Relaxed surfaces of MgNbB4 (Immm)

Miller indices refer to the conventional cell with roughly a = 3.1 Å, b = 5.3 Å, c = 6.8 Å. A slab's termination, or an adsorbate's site, needn't be the most stable one. Unless it was free, the lattice is the bulk crystal's, which may come from another functional.

A (011) slab (16 B, 4 Mg and 4 Nb atoms), relaxed in r2SCAN with the first 10 atoms held:
24
Lattice="3.0592 0 0 1.5296 4.3285 0 0 0 30.1763" pbc="T T F"
Mg 3.059 2.129 11.939
B 1.53 4.014 12.293
B 1.53 2.936 13.678
Nb 1.53 0.497 14.037
B 3.059 2.388 14.395
B 3.059 1.31 15.781
Mg 1.53 3.194 16.135
B 1.53 0.75 16.488
B 3.059 4 17.874
Nb 3.059 1.562 18.232
B 1.53 3.25 7.564
Mg 1.53 0.904 7.655
B 3.059 2.856 7.961
B 3.059 1.846 9.493
Nb 1.53 3.748 9.855
B 1.53 1.301 10.165
B 1.53 0.238 11.593
B 1.53 3.461 18.578
B 1.53 2.389 19.975
Mg 3.059 4.3 20.285
B 3.059 1.896 20.689
B 3.059 0.771 22.302
Nb 1.53 2.64 22.31
B 1.53 0.142 22.662

A (001) slab (40 B, 10 Mg and 10 Nb atoms), relaxed in r2SCAN with the first 32 atoms held:
60
Lattice="3.0592 0 0 0 10.631 0 0 0 31.8622" pbc="T T F"
B 1.53 0.878 12.519
B 0 1.78 12.511
B 0 3.536 12.511
B 1.53 4.438 12.519
B 1.53 6.193 12.519
B 0 7.095 12.511
B 0 8.851 12.511
B 1.53 9.753 12.519
Mg 0 0 14.223
Nb 1.53 2.658 14.223
Mg 0 5.316 14.223
Nb 1.53 7.973 14.223
B 1.53 0.878 15.927
B 0 1.78 15.935
B 0 3.536 15.935
B 1.53 4.438 15.927
B 1.53 6.193 15.927
B 0 7.095 15.935
B 0 8.851 15.935
B 1.53 9.753 15.927
Nb 0 0 17.639
Mg 1.53 2.658 17.639
Nb 0 5.316 17.639
Mg 1.53 7.973 17.639
B 0 1.78 19.344
B 0 3.536 19.344
B 0 7.095 19.344
B 0 8.851 19.344
B 1.53 0.878 19.352
B 1.53 4.438 19.352
B 1.53 6.193 19.352
B 1.53 9.753 19.352
Mg 0 10.571 7.38
Nb 1.53 2.61 7.642
B 0 3.605 9.031
B 1.53 0.861 9.116
B 0 1.739 9.111
B 1.53 4.436 9.08
B 0 7.056 9.108
B 0 8.832 9.09
B 1.53 9.683 9.084
B 1.53 6.224 9.154
Nb 0 0.005 10.779
Mg 1.53 2.67 10.832
Nb 0 5.315 10.789
Mg 1.53 7.969 10.772
Mg 0 0.012 21.031
Nb 1.53 2.659 21.078
Mg 0 5.312 21.09
Nb 1.53 7.98 21.079
B 0 3.567 22.709
B 0 8.834 22.745
B 1.53 0.947 22.831
B 0 1.777 22.782
B 1.53 4.4 22.754
B 1.53 6.176 22.773
B 0 7.027 22.778
B 1.53 9.712 22.752
Nb 0 10.582 24.221
Mg 1.53 7.914 24.485

A (112) slab (20 B, 5 Mg and 5 Nb atoms), relaxed in r2SCAN:
30
Lattice="4.5908 0 0 -2.058 5.7773 0 0 0 23.8552" pbc="T T F"
B 3.227 1.132 7.528
B 2.302 4.071 7.545
Mg 1.014 2.001 7.562
Nb 0.032 4.897 7.831
B 3.312 2.781 7.97
B 2.274 5.677 7.97
B 0.801 0.284 9.475
B -0.228 3.148 9.464
Nb 3.057 1.065 9.874
Mg 2.057 3.968 9.872
B 0.767 1.899 10.153
B -0.242 4.787 10.157
B 1.796 2.248 11.576
B 0.775 5.128 11.588
Mg 0.525 0.172 11.928
Nb -0.504 3.06 11.928
B 2.808 0.992 12.268
B 1.787 3.872 12.28
B 3.825 1.334 13.699
B 2.816 4.222 13.702
Mg 1.526 2.153 13.983
Nb 0.526 5.056 13.982
B 0.249 0.059 14.38
B -0.78 2.973 14.391
B 1.308 0.443 15.885
B 0.27 3.339 15.885
Nb 3.551 1.224 16.024
B 1.28 2.05 16.31
Mg 2.569 4.119 16.293
B 0.356 4.989 16.327

A (013) slab (20 B, 5 Mg and 5 Nb atoms), relaxed in r2SCAN with the first 12 atoms held:
30
Lattice="3.0592 0 0 1.5296 8.6744 0 0 0 24.5562" pbc="T T F"
B 1.53 7.441 10.523
Mg 3.059 2.691 10.704
B 3.059 6.615 10.886
B 3.059 5.002 11.577
Nb 1.53 0.248 11.751
B 1.53 4.169 11.925
B 1.53 2.556 12.617
Mg 1.53 6.48 12.798
B 3.059 1.729 12.979
B 3.059 0.116 13.671
Nb 3.059 4.037 13.845
B 3.059 7.958 14.019
B 1.53 5.726 7.443
B 3.059 5.253 7.693
Nb 3.059 1.427 7.787
B 3.059 3.629 8.432
Mg 3.059 7.535 8.381
B 1.53 2.844 8.757
B 1.53 1.191 9.508
Nb 1.53 5.109 9.683
B 3.059 0.349 9.807
B 3.059 6.335 14.697
Mg 1.53 1.652 14.838
B 1.53 5.495 15.043
B 1.53 3.852 15.806
Nb 1.53 7.87 15.929
B 3.059 3.061 16.161
B 3.059 1.371 16.751
B 1.53 0.635 16.858
Mg 3.059 5.345 16.942
